Relaxed crystal structures

CsTiF4 (P4/mmm), relaxed in r2SCAN:
{"group": "P4/mmm", "cell": {"a": 4.033, "c": 6.508}, "sites": [["Cs", "1d", 0.5, 0.5, 0.5], ["Ti", "1a", 0, 0, 0], ["F", "2f", 0, 0.5, 0], ["F", "2g", 0, 0, 0.2908]]}

AgTiF6 (P21/c), relaxed in r2SCAN:
{"group": "P2_1/c", "cell": {"a": 8.373, "b": 4.864, "c": 5.6, "beta": 109.81}, "sites": [["Ag", "2a", 0, 0, 0], ["Ti", "2b", 0.5, 0, 0], ["F", "4e", 0.0962, 0.1694, 0.3582], ["F", "4e", 0.4275, 0.23, 0.228], ["F", "4e", 0.2982, 0.8357, 0.8894]]}

AgTiF6 (C2), relaxed in r2SCAN:
{"group": "C2", "cell": {"a": 8.809, "b": 5.144, "c": 10.36, "beta": 103.84}, "sites": [["Ag", "4c", 0.8881, 0, 0.114], ["Ti", "4c", 0.6333, 0.9465, 0.3766], ["F", "2a", 0, 0.2404, 0], ["F", "4c", 0.6749, 0.267, 0.0444], ["F", "4c", 0.7614, 0.8328, 0.2774], ["F", "4c", 0.5782, 0.2393, 0.2884], ["F", "4c", 0.4663, 0.7573, 0.2873], ["F", "2b", 0, 0.5274, 0.5], ["F", "4c", 0.7945, 0.1412, 0.5021]]}

CsTiF4 (P4/mbm), relaxed in r2SCAN:
{"group": "P4/mbm", "cell": {"a": 5.598, "c": 6.55}, "sites": [["Cs", "2c", 0, 0.5, 0.5], ["Ti", "2a", 0, 0, 0], ["F", "4e", 0, 0, 0.2892], ["F", "4g", 0.1979, 0.6979, 0]]}

CsTiF4 (Cmcm), relaxed in r2SCAN:
{"group": "Cmcm", "cell": {"a": 4.081, "b": 13.645, "c": 8.099}, "sites": [["Cs", "4c", 0, 0.6968, 0.25], ["Ti", "4a", 0, 0, 0], ["F", "4b", 0, 0.5, 0], ["F", "4c", 0, 1.0142, 0.25], ["F", "8f", 0, 0.1384, -0.0115]]}

RbTiF4 (Cmcm), relaxed in r2SCAN:
{"group": "Cmcm", "cell": {"a": 4.068, "b": 12.565, "c": 7.945}, "sites": [["Rb", "4c", 0, 0.7272, 0.25], ["Ti", "4a", 0, 0, 0], ["F", "4b", 0, 0.5, 0], ["F", "4c", 0, 0.9661, 0.25], ["F", "8f", 0, 0.1478, 0.0452]]}
